Relaxed structures from a DFT study of a Ge dangling bond (backed by three Ge) near the interface of nitrided GeO2 on Ge(001)

They can include metastable forms and reference structures, such as a clean host or a free molecule. Learned potentials proposed many of the starting structures, and made any amorphous part.

A periodic cell (Ge125H3N8O56, charge -1), relaxed in r2SCAN:
192
Lattice="11.3532 0 0 0 11.3532 0 0.4159 -0.037 28.0251" pbc="T T T"
O 5.514 0.031 0.162
O 5.664 5.474 0.2
O 0.129 6.205 0.229
Ge 10.524 10.453 0.529
Ge 1.107 0.858 0.827
Ge 6.952 6.562 0.818
Ge 4.501 10.055 0.804
Ge 4.458 4.412 0.994
Ge 9.557 3.555 1.077
Ge 1.475 7.118 1.061
Ge 7.713 1.893 1.223
Ge 5.888 8.466 2.085
Ge 0.19 2.708 2.189
Ge 0.103 8.779 2.19
Ge 2.926 11.302 2.233
Ge 8.863 11.344 2.218
Ge 8.638 5.531 2.256
Ge 5.806 2.849 2.363
Ge 2.929 5.679 2.385
Ge 10.096 7.126 3.525
Ge 7.336 9.903 3.531
Ge 4.377 1.356 3.656
Ge 1.529 4.167 3.669
Ge 4.438 7.146 3.657
Ge 10.147 1.393 3.759
Ge 7.215 4.265 3.805
Ge 1.604 9.904 3.755
Ge 0.128 5.673 5.01
Ge 8.684 8.487 5.026
Ge 5.872 11.289 5.001
Ge 2.972 2.783 5.094
Ge 8.692 2.825 5.131
Ge 5.82 5.732 5.138
Ge 3.038 8.505 5.129
Ge 0.2 11.341 5.154
Ge 7.263 1.366 6.478
Ge 4.393 4.244 6.49
Ge 10.093 4.283 6.51
Ge 1.586 7.042 6.474
Ge 7.268 7.135 6.522
Ge 4.464 9.931 6.512
Ge 10.103 9.898 6.494
Ge 1.583 1.405 6.572
Ge 5.836 2.81 7.875
Ge 0.154 2.855 7.943
Ge 2.99 5.647 7.936
Ge 8.684 5.701 7.915
Ge 0.18 8.476 7.891
Ge 3.03 11.332 7.929
Ge 8.687 11.328 7.916
Ge 5.852 8.523 7.96
Ge 4.431 1.407 9.327
Ge 7.247 4.261 9.284
Ge 10.116 7.097 9.337
Ge 1.612 9.881 9.325
Ge 10.086 1.42 9.362
Ge 1.582 4.241 9.374
Ge 4.416 7.078 9.367
Ge 7.283 9.936 9.361
Ge 5.85 0.007 10.742
Ge 8.638 2.889 10.742
Ge 0.187 11.301 10.721
Ge 3.015 2.802 10.757
Ge 5.856 5.644 10.757
Ge 0.175 5.692 10.76
Ge 3.007 8.494 10.815
Ge 8.701 8.507 10.756
Ge 1.616 1.334 12.148
Ge 7.193 1.484 12.151
Ge 4.435 4.212 12.175
Ge 10.062 4.328 12.159
Ge 1.571 7.062 12.242
Ge 7.288 7.082 12.17
Ge 4.483 9.934 12.196
Ge 10.131 9.9 12.172
Ge 8.672 0.063 13.43
Ge 11.471 2.792 13.408
Ge 3.08 -0.018 13.637
Ge 3.035 5.597 13.593
Ge 5.905 8.491 13.608
Ge 5.771 2.812 13.697
Ge 8.696 5.764 13.681
Ge 11.477 8.462 13.681
Ge 1.518 4.1 14.85
Ge 10.046 1.459 14.857
Ge 7.352 10.036 14.908
Ge 7.282 4.249 14.997
Ge 4.464 7.048 14.992
Ge 1.644 9.889 14.988
Ge 4.38 1.377 15.241
Ge 9.992 7.213 15.293
Ge 11.562 0.09 16.149
Ge 0.337 5.695 16.238
Ge 8.726 2.867 16.343
Ge 2.761 8.133 16.344
Ge 6.021 5.796 16.405
Ge 2.52 2.555 16.502
Ge 9.048 9.275 16.514
Ge 5.972 11.282 16.494
O 1.691 6.761 16.576
O 7.222 7.038 16.91
N 1.214 1.339 17.185
H 9.657 3.706 17.21
N 10.456 10.322 17.188
O 4.948 10.179 17.454
Ge 7.239 1.595 17.779
O 11.531 4.768 17.778
N 2.959 3.632 17.997
O 5.394 5.264 17.979
O 5.704 2.476 18.06
O 3.179 8.226 18.055
N 8.068 9.405 18.119
Ge 7.317 7.789 18.509
Ge 4.693 3.786 18.601
Ge 4.543 9.039 18.723
Ge 1.544 0.661 18.834
Ge 1.552 4.465 18.846
Ge 11.104 9.631 18.783
O 1.382 10.261 18.803
O 11.215 7.889 18.873
O 5.735 7.867 19.202
O 3.207 0.973 19.251
N 8.202 1.142 19.329
O 8.386 6.858 19.487
Ge 8.43 10.632 19.5
O 1.887 6.004 19.595
O 8.539 4.041 19.821
O 0.412 0.968 20.125
O 10.036 10.194 20.066
O 0.983 3.595 20.241
Ge 0.491 6.89 20.18
O 4.133 9.733 20.259
O 4.804 3.807 20.351
Ge 3.904 0.048 20.573
Ge 8.451 2.463 20.64
Ge 8.86 5.606 20.574
O 7.207 10.129 20.625
O 5.398 0.896 20.824
O 10.573 5.857 20.832
Ge 11.634 2.336 21.189
Ge 5.387 2.545 21.426
O 1.147 7.876 21.447
O 9.93 2.409 21.603
O 7.099 2.699 21.779
O 2.858 0.137 21.95
O 7.979 5.698 22.09
Ge 7.3 10.004 22.364
O 8.211 8.506 22.543
O 1.218 2.272 22.68
O 4.205 2.588 22.739
Ge 2.79 1.546 22.994
O 5.709 7.346 22.989
H 5.917 10.044 22.963
O 8.339 11.292 22.988
Ge 7.439 7.045 23.072
Ge 1.501 7.442 23.099
O 1.637 5.664 23.265
O 3.057 8.123 23.534
O 11.525 8.268 23.901
Ge 4.474 7.345 24.227
O 2.994 0.852 24.568
O 4.184 5.65 24.583
Ge 8.598 0.04 24.726
Ge 2.517 5.131 24.727
O 7.754 6.866 24.757
O 9.399 1.552 25.108
O 0.486 10.951 25.138
O 2.619 3.453 25.215
Ge 11.074 9.367 25.189
O 9.397 9.887 25.175
O 6.963 -0.022 25.416
H 7.106 4.085 25.374
N 8.089 4.19 25.594
O 10.344 5.849 25.693
O 4.907 8.192 25.7
Ge 2.049 0.021 25.794
O 1.787 6.249 25.844
Ge 8.601 5.883 25.909
O 2.629 9.769 26.136
O 5.042 1.934 26.164
Ge 8.888 2.742 26.326
Ge 3.429 2.561 26.565
Ge 11.612 6.624 26.589
O 11.334 8.368 26.613
Ge 6.355 0.927 26.772
Ge 3.873 8.854 26.981
N 2.256 1.243 27.13
O 10.212 3.384 27.298
N 7.754 1.851 27.426
O 8.332 6.805 27.379
O 3.706 3.763 27.807
O 3.077 7.544 27.841

A periodic cell (Ge125H3N8O56, net moment 1 μB), relaxed in r2SCAN:
192
Lattice="11.3532 0 0 0 11.3532 0 0.4159 -0.037 28.0251" pbc="T T T"
O 5.517 0.038 0.163
O 5.657 5.47 0.195
O 0.117 6.224 0.228
Ge 10.513 10.446 0.514
Ge 1.11 0.852 0.812
Ge 6.948 6.556 0.804
Ge 4.503 10.056 0.786
Ge 4.45 4.408 0.982
Ge 9.562 3.552 1.064
Ge 1.467 7.12 1.055
Ge 7.712 1.894 1.206
Ge 5.88 8.462 2.078
Ge 0.193 2.7 2.183
Ge 8.637 5.526 2.249
Ge 0.086 8.783 2.205
Ge 2.927 11.296 2.226
Ge 8.847 11.334 2.223
Ge 5.801 2.844 2.364
Ge 2.926 5.678 2.389
Ge 10.086 7.121 3.52
Ge 7.325 9.893 3.526
Ge 4.37 1.351 3.648
Ge 10.145 1.384 3.747
Ge 1.524 4.164 3.662
Ge 4.435 7.142 3.65
Ge 1.605 9.903 3.749
Ge 7.215 4.259 3.795
Ge 0.12 5.669 5.015
Ge 8.677 8.484 5.034
Ge 5.868 11.286 5.008
Ge 2.969 2.779 5.099
Ge 8.691 2.818 5.133
Ge 5.816 5.725 5.14
Ge 3.035 8.503 5.134
Ge 0.197 11.337 5.159
Ge 7.261 1.362 6.476
Ge 4.39 4.239 6.488
Ge 10.09 4.274 6.51
Ge 1.581 7.038 6.47
Ge 7.264 7.127 6.521
Ge 4.463 9.925 6.512
Ge 10.1 9.894 6.493
Ge 1.581 1.4 6.571
Ge 5.834 2.806 7.883
Ge 2.986 5.644 7.942
Ge 8.681 5.694 7.923
Ge 0.177 8.472 7.899
Ge 3.027 11.327 7.938
Ge 8.685 11.325 7.925
Ge 0.152 2.849 7.952
Ge 5.85 8.517 7.969
Ge 4.429 1.402 9.33
Ge 7.244 4.256 9.287
Ge 10.112 7.091 9.34
Ge 1.61 9.876 9.328
Ge 10.083 1.414 9.366
Ge 1.58 4.236 9.377
Ge 4.413 7.072 9.369
Ge 7.281 9.931 9.364
Ge 0.185 11.296 10.731
Ge 5.848 0.003 10.754
Ge 3.013 2.798 10.766
Ge 8.635 2.884 10.754
Ge 5.853 5.639 10.77
Ge 0.172 5.687 10.77
Ge 3.005 8.489 10.825
Ge 8.699 8.502 10.767
Ge 1.616 1.33 12.154
Ge 7.19 1.48 12.16
Ge 4.435 4.204 12.182
Ge 10.058 4.324 12.165
Ge 1.57 7.057 12.247
Ge 7.287 7.077 12.175
Ge 4.481 9.928 12.201
Ge 10.13 9.896 12.179
Ge 8.672 0.058 13.444
Ge 11.471 2.79 13.42
Ge 3.032 5.591 13.605
Ge 5.903 8.486 13.62
Ge 3.08 11.331 13.648
Ge 5.769 2.807 13.712
Ge 8.692 5.759 13.692
Ge 11.477 8.457 13.692
Ge 10.043 1.458 14.866
Ge 1.518 4.096 14.859
Ge 7.346 10.033 14.915
Ge 7.28 4.245 15.007
Ge 4.46 7.043 14.998
Ge 1.643 9.886 14.993
Ge 4.379 1.37 15.251
Ge 9.988 7.209 15.297
Ge 11.562 0.089 16.161
Ge 0.334 5.691 16.251
Ge 8.723 2.862 16.355
Ge 6.019 5.796 16.416
Ge 2.76 8.133 16.359
Ge 2.518 2.551 16.515
Ge 9.046 9.278 16.525
Ge 5.97 11.274 16.511
O 1.682 6.766 16.57
O 7.211 7.049 16.907
N 1.215 1.335 17.194
H 9.658 3.702 17.218
N 10.457 10.319 17.192
O 4.945 10.156 17.449
Ge 7.236 1.592 17.794
O 11.531 4.761 17.785
O 5.701 2.479 18.046
N 2.959 3.632 18.003
O 5.393 5.266 17.986
O 3.179 8.216 18.068
N 8.067 9.405 18.125
Ge 7.316 7.787 18.514
Ge 4.694 3.785 18.606
Ge 4.542 9.031 18.736
Ge 1.544 0.657 18.846
Ge 11.103 9.629 18.793
O 1.381 10.258 18.804
Ge 1.553 4.461 18.856
O 11.213 7.887 18.871
O 5.736 7.861 19.213
O 3.21 0.967 19.252
N 8.201 1.14 19.339
O 8.393 6.845 19.471
Ge 8.427 10.63 19.509
O 1.885 6.004 19.597
O 8.54 4.034 19.823
O 0.411 0.963 20.134
O 10.033 10.191 20.073
O 0.99 3.587 20.249
Ge 0.487 6.888 20.18
O 4.134 9.733 20.267
O 4.811 3.806 20.354
Ge 3.908 0.049 20.579
Ge 8.86 5.601 20.572
O 7.197 10.124 20.623
Ge 8.453 2.462 20.652
O 5.402 0.899 20.826
O 10.573 5.852 20.831
Ge 11.633 2.333 21.199
Ge 5.391 2.546 21.435
O 1.141 7.88 21.443
O 9.93 2.407 21.613
O 7.102 2.699 21.791
O 2.861 0.141 21.954
O 7.975 5.7 22.084
Ge 7.288 10.003 22.363
O 8.206 8.509 22.542
O 1.218 2.272 22.69
O 4.208 2.592 22.745
Ge 2.793 1.552 22.994
O 5.703 7.347 22.98
H 5.906 10.045 22.964
O 8.33 11.293 22.981
Ge 7.434 7.046 23.063
Ge 1.496 7.446 23.094
O 1.624 5.669 23.273
O 3.051 8.127 23.535
O 11.519 8.265 23.902
Ge 4.47 7.344 24.217
O 3 0.862 24.573
O 4.179 5.651 24.579
Ge 8.592 0.041 24.716
Ge 2.511 5.138 24.728
O 7.743 6.868 24.75
O 9.397 1.55 25.102
O 0.481 10.957 25.133
O 2.609 3.459 25.217
Ge 11.068 9.373 25.178
O 9.392 9.891 25.174
H 7.119 4.086 25.328
O 6.958 -0.022 25.414
N 8.093 4.194 25.587
O 10.344 5.859 25.688
O 4.903 8.188 25.694
Ge 2.046 0.022 25.782
Ge 8.601 5.888 25.894
O 1.793 6.252 25.86
O 2.618 9.769 26.136
O 5.042 1.944 26.17
Ge 8.889 2.745 26.312
Ge 3.422 2.561 26.555
Ge 11.61 6.638 26.58
O 11.331 8.382 26.612
Ge 6.353 0.93 26.765
Ge 3.871 8.858 26.966
N 2.255 1.24 27.124
O 10.212 3.384 27.29
N 7.753 1.856 27.418
O 8.33 6.802 27.373
O 3.692 3.755 27.812
O 3.081 7.563 27.86

A periodic cell (Ge125H3N8O56, charge +1), relaxed in r2SCAN:
192
Lattice="11.3532 0 0 0 11.3532 0 0.4159 -0.037 28.0251" pbc="T T T"
O 5.534 0.047 0.17
O 5.663 5.468 0.194
O 0.118 6.24 0.23
Ge 10.519 10.442 0.503
Ge 1.124 0.849 0.802
Ge 6.957 6.553 0.795
Ge 4.517 10.061 0.773
Ge 4.456 4.406 0.973
Ge 9.578 3.551 1.057
Ge 1.473 7.122 1.052
Ge 7.725 1.896 1.197
Ge 5.884 8.461 2.076
Ge 0.208 2.695 2.182
Ge 8.649 5.524 2.248
Ge 0.085 8.787 2.218
Ge 2.939 11.293 2.223
Ge 8.849 11.326 2.23
Ge 5.808 2.841 2.366
Ge 2.935 5.678 2.394
Ge 10.09 7.12 3.519
Ge 7.328 9.888 3.523
Ge 4.375 1.349 3.645
Ge 4.444 7.142 3.647
Ge 10.155 1.379 3.739
Ge 1.532 4.164 3.659
Ge 1.617 9.904 3.746
Ge 7.225 4.255 3.789
Ge 0.125 5.667 5.023
Ge 8.683 8.484 5.043
Ge 5.875 11.287 5.016
Ge 2.978 2.779 5.106
Ge 8.702 2.814 5.137
Ge 5.823 5.722 5.145
Ge 3.044 8.503 5.142
Ge 0.205 11.336 5.166
Ge 7.271 1.361 6.476
Ge 4.397 4.238 6.489
Ge 10.099 4.269 6.513
Ge 1.589 7.038 6.47
Ge 7.272 7.122 6.523
Ge 4.474 9.923 6.515
Ge 10.108 9.893 6.494
Ge 1.59 1.398 6.573
Ge 5.842 2.806 7.894
Ge 8.689 5.691 7.934
Ge 0.185 8.471 7.91
Ge 3.037 11.324 7.949
Ge 8.693 11.324 7.937
Ge 0.161 2.847 7.963
Ge 2.994 5.644 7.951
Ge 5.859 8.514 7.981
Ge 4.44 1.401 9.335
Ge 7.251 4.253 9.294
Ge 10.12 7.089 9.345
Ge 1.619 9.875 9.333
Ge 10.092 1.413 9.372
Ge 1.59 4.234 9.381
Ge 4.423 7.07 9.374
Ge 7.291 9.929 9.37
Ge 0.194 11.296 10.745
Ge 5.858 0.002 10.77
Ge 3.023 2.797 10.779
Ge 8.643 2.881 10.769
Ge 5.862 5.637 10.785
Ge 0.179 5.684 10.782
Ge 3.014 8.487 10.837
Ge 8.709 8.501 10.781
Ge 1.627 1.33 12.163
Ge 7.199 1.48 12.172
Ge 4.447 4.199 12.192
Ge 10.064 4.323 12.174
Ge 7.296 7.075 12.184
Ge 4.489 9.925 12.209
Ge 10.141 9.895 12.189
Ge 1.579 7.054 12.252
Ge 11.481 2.791 13.437
Ge 8.683 0.055 13.465
Ge 3.04 5.589 13.619
Ge 5.91 8.483 13.636
Ge 5.778 2.805 13.733
Ge 8.698 5.757 13.708
Ge 11.489 8.454 13.708
Ge 3.09 11.33 13.662
Ge 10.051 1.464 14.88
Ge 1.531 4.096 14.871
Ge 7.348 10.033 14.927
Ge 7.29 4.244 15.023
Ge 4.465 7.041 15.006
Ge 1.654 9.887 15.003
Ge 4.389 1.365 15.266
Ge 9.994 7.209 15.303
Ge 11.573 0.092 16.179
Ge 0.342 5.69 16.269
Ge 8.732 2.862 16.376
Ge 6.028 5.801 16.432
Ge 2.771 8.137 16.381
Ge 2.528 2.551 16.535
Ge 9.054 9.286 16.543
Ge 5.978 11.269 16.537
O 1.679 6.78 16.571
O 7.205 7.069 16.909
N 1.228 1.333 17.207
H 9.667 3.705 17.234
N 10.469 10.319 17.202
O 4.954 10.137 17.453
Ge 7.243 1.593 17.816
O 11.541 4.757 17.796
O 5.709 2.489 18.036
N 2.969 3.634 18.016
O 5.398 5.273 17.998
O 3.192 8.205 18.087
N 8.077 9.408 18.138
Ge 7.325 7.789 18.526
Ge 4.705 3.789 18.619
Ge 4.554 9.026 18.757
Ge 11.113 9.63 18.809
O 1.391 10.258 18.808
Ge 1.558 0.657 18.864
Ge 1.561 4.46 18.874
O 11.222 7.889 18.876
O 5.75 7.86 19.234
O 3.227 0.964 19.255
N 8.21 1.142 19.356
O 8.412 6.828 19.45
Ge 8.435 10.633 19.526
O 1.893 6.007 19.603
O 8.556 4.029 19.833
O 10.043 10.195 20.087
O 0.426 0.962 20.15
Ge 0.495 6.891 20.188
O 0.995 3.588 20.263
O 4.145 9.737 20.282
O 4.829 3.809 20.363
Ge 3.925 0.055 20.59
Ge 8.871 5.601 20.574
O 7.198 10.123 20.628
Ge 8.466 2.463 20.67
O 5.417 0.907 20.832
O 10.582 5.856 20.84
Ge 11.644 2.332 21.216
Ge 5.407 2.552 21.449
O 1.151 7.888 21.446
O 9.943 2.403 21.631
O 7.116 2.704 21.808
O 2.876 0.15 21.963
O 7.977 5.704 22.081
Ge 7.289 10.004 22.369
O 8.212 8.514 22.546
O 1.231 2.276 22.704
O 4.223 2.601 22.757
Ge 2.809 1.561 23.002
O 5.708 7.352 22.976
H 5.908 10.048 22.972
O 8.333 11.296 22.981
Ge 7.438 7.05 23.061
Ge 1.505 7.452 23.095
O 1.627 5.676 23.281
O 3.057 8.133 23.543
O 11.525 8.262 23.907
Ge 4.478 7.345 24.213
O 3.018 0.87 24.582
O 4.187 5.653 24.58
Ge 8.6 0.043 24.714
Ge 2.519 5.144 24.732
O 7.743 6.868 24.75
O 9.41 1.549 25.103
O 0.489 10.962 25.131
O 2.616 3.464 25.219
Ge 11.075 9.378 25.173
O 9.399 9.895 25.178
H 7.147 4.085 25.283
O 6.967 -0.019 25.416
N 8.109 4.197 25.581
O 10.356 5.868 25.685
O 4.912 8.186 25.695
Ge 2.054 0.024 25.777
Ge 8.612 5.891 25.884
O 1.81 6.254 25.876
O 2.621 9.771 26.141
O 5.055 1.954 26.18
Ge 8.903 2.749 26.304
Ge 3.43 2.563 26.549
Ge 11.62 6.65 26.575
O 11.341 8.395 26.614
Ge 6.364 0.935 26.764
Ge 3.881 8.862 26.957
N 2.264 1.24 27.123
O 10.223 3.391 27.288
N 7.766 1.863 27.416
O 8.343 6.797 27.372
O 3.694 3.752 27.817
O 3.096 7.582 27.88

A periodic cell (Ge125H3N8O56, net moment 1 μB), relaxed in r2SCAN:
192
Lattice="11.3532 0 0 0 11.3532 0 0.4159 -0.037 28.0251" pbc="T T T"
O 5.503 0.077 0.148
O 5.679 5.462 0.193
O 0.134 6.245 0.233
Ge 6.954 6.562 0.809
Ge 4.528 10.062 0.765
Ge 10.681 10.501 0.83
Ge 1.214 0.929 0.859
Ge 9.566 3.565 1.041
Ge 4.483 4.401 0.998
Ge 1.523 7.086 1.057
Ge 7.715 1.918 1.177
Ge 5.882 8.454 2.068
Ge 8.795 -0.002 2.214
Ge 0.179 2.722 2.194
Ge 8.639 5.523 2.244
Ge 2.974 11.266 2.249
Ge 0.181 8.691 2.284
Ge 5.823 2.839 2.363
Ge 2.961 5.658 2.393
Ge 7.328 9.857 3.537
Ge 10.088 7.085 3.553
Ge 4.4 1.349 3.662
Ge 10.164 1.365 3.748
Ge 1.552 4.153 3.672
Ge 4.45 7.138 3.662
Ge 7.231 4.252 3.803
Ge 1.646 9.907 3.798
Ge 0.141 5.644 5.023
Ge 8.691 8.467 5.042
Ge 5.883 11.272 5.009
Ge 2.986 2.766 5.101
Ge 8.694 2.797 5.126
Ge 5.833 5.716 5.137
Ge 3.061 8.481 5.156
Ge 0.207 11.327 5.169
Ge 7.27 1.347 6.485
Ge 4.405 4.232 6.494
Ge 10.104 4.25 6.512
Ge 1.592 7.021 6.485
Ge 7.273 7.113 6.532
Ge 4.481 9.914 6.527
Ge 10.11 9.88 6.505
Ge 1.594 1.394 6.58
Ge 5.842 2.795 7.88
Ge 2.999 5.629 7.944
Ge 8.692 5.673 7.917
Ge 0.186 8.456 7.9
Ge 3.037 11.315 7.937
Ge 8.693 11.311 7.926
Ge 0.164 2.836 7.955
Ge 5.862 8.503 7.974
Ge 4.437 1.392 9.333
Ge 7.252 4.243 9.291
Ge 10.121 7.073 9.341
Ge 1.618 9.862 9.331
Ge 10.091 1.402 9.371
Ge 1.59 4.226 9.382
Ge 4.421 7.061 9.377
Ge 7.29 9.919 9.371
Ge 5.854 -0.009 10.749
Ge 8.643 2.872 10.749
Ge 0.192 11.282 10.726
Ge 3.02 2.785 10.765
Ge 5.861 5.627 10.765
Ge 0.182 5.675 10.768
Ge 3.012 8.477 10.824
Ge 8.705 8.485 10.76
Ge 1.62 1.318 12.153
Ge 7.196 1.469 12.157
Ge 4.438 4.198 12.183
Ge 10.067 4.312 12.165
Ge 7.293 7.065 12.176
Ge 4.486 9.919 12.204
Ge 10.133 9.882 12.175
Ge 1.576 7.046 12.251
Ge 8.674 0.046 13.434
Ge 11.473 2.775 13.414
Ge 3.037 5.581 13.605
Ge 5.908 8.475 13.614
Ge 3.083 11.321 13.644
Ge 5.773 2.798 13.703
Ge 8.701 5.749 13.687
Ge 11.479 8.447 13.685
Ge 10.046 1.443 14.862
Ge 1.514 4.086 14.857
Ge 7.351 10.023 14.912
Ge 7.285 4.236 15
Ge 4.468 7.036 15.002
Ge 1.643 9.876 14.99
Ge 4.379 1.368 15.248
Ge 9.993 7.201 15.299
Ge 11.563 0.077 16.157
Ge 0.336 5.683 16.248
Ge 8.727 2.854 16.347
Ge 2.758 8.122 16.346
Ge 6.029 5.784 16.412
Ge 2.517 2.547 16.512
Ge 9.047 9.266 16.517
Ge 5.969 11.272 16.498
O 1.7 6.74 16.57
O 7.237 7.017 16.918
N 1.215 1.326 17.192
H 9.662 3.692 17.211
N 10.455 10.311 17.193
O 4.932 10.184 17.46
Ge 7.233 1.588 17.782
O 11.532 4.764 17.791
N 2.958 3.634 18
O 5.404 5.25 17.984
O 5.691 2.457 18.06
O 3.163 8.228 18.057
N 8.06 9.399 18.115
Ge 7.31 7.784 18.512
Ge 4.693 3.777 18.603
Ge 4.53 9.036 18.724
Ge 1.527 0.657 18.849
Ge 11.095 9.622 18.793
O 1.371 10.257 18.823
Ge 1.557 4.468 18.857
O 11.202 7.879 18.875
O 5.72 7.858 19.187
O 3.183 0.979 19.29
N 8.189 1.136 19.335
O 8.368 6.876 19.524
Ge 8.419 10.625 19.497
O 1.876 6.008 19.617
O 8.5 4.038 19.82
O 0.378 0.97 20.122
O 10.02 10.182 20.072
Ge 0.466 6.88 20.187
O 1.01 3.583 20.253
O 4.12 9.722 20.265
O 4.802 3.8 20.354
Ge 3.889 0.033 20.591
Ge 8.432 2.46 20.643
Ge 8.841 5.596 20.578
O 7.186 10.116 20.61
O 5.383 0.882 20.846
O 10.559 5.825 20.821
Ge 11.615 2.34 21.186
Ge 5.373 2.537 21.431
O 1.073 7.886 21.468
O 9.913 2.43 21.603
O 7.085 2.689 21.791
O 2.858 0.109 21.984
O 7.98 5.693 22.108
Ge 7.277 10.003 22.348
O 8.199 8.515 22.547
O 1.194 2.255 22.682
O 4.183 2.59 22.741
Ge 2.772 1.546 22.983
O 5.694 7.339 22.967
H 5.898 10.046 22.956
O 8.321 11.294 22.965
Ge 7.427 7.05 23.062
Ge 1.468 7.473 23.112
O 1.58 5.697 23.307
O 3.04 8.142 23.508
O 11.527 8.32 23.956
Ge 4.456 7.36 24.197
O 2.962 0.909 24.591
O 4.15 5.675 24.589
Ge 8.566 0.068 24.697
Ge 2.477 5.189 24.762
O 7.726 6.893 24.756
O 9.375 1.579 25.067
Ge 11.044 9.422 25.221
O 9.369 9.934 25.204
O 0.444 11.011 25.237
O 2.56 3.517 25.276
H 7.158 4.124 25.253
O 6.93 0.013 25.39
N 8.113 4.23 25.572
O 10.349 5.93 25.701
O 4.897 8.216 25.666
Ge 2.045 0.044 25.806
Ge 8.603 5.926 25.895
O 1.782 6.362 25.858
O 5.032 1.985 26.149
O 2.609 9.784 26.141
Ge 8.89 2.77 26.288
Ge 3.421 2.599 26.562
Ge 11.601 6.716 26.607
Ge 6.34 0.966 26.746
O 11.288 8.46 26.683
Ge 3.88 8.874 26.951
N 2.279 1.256 27.148
O 10.22 3.396 27.269
N 7.751 1.88 27.392
O 8.331 6.83 27.379
O 3.696 3.757 27.849
O 3.124 7.577 27.872
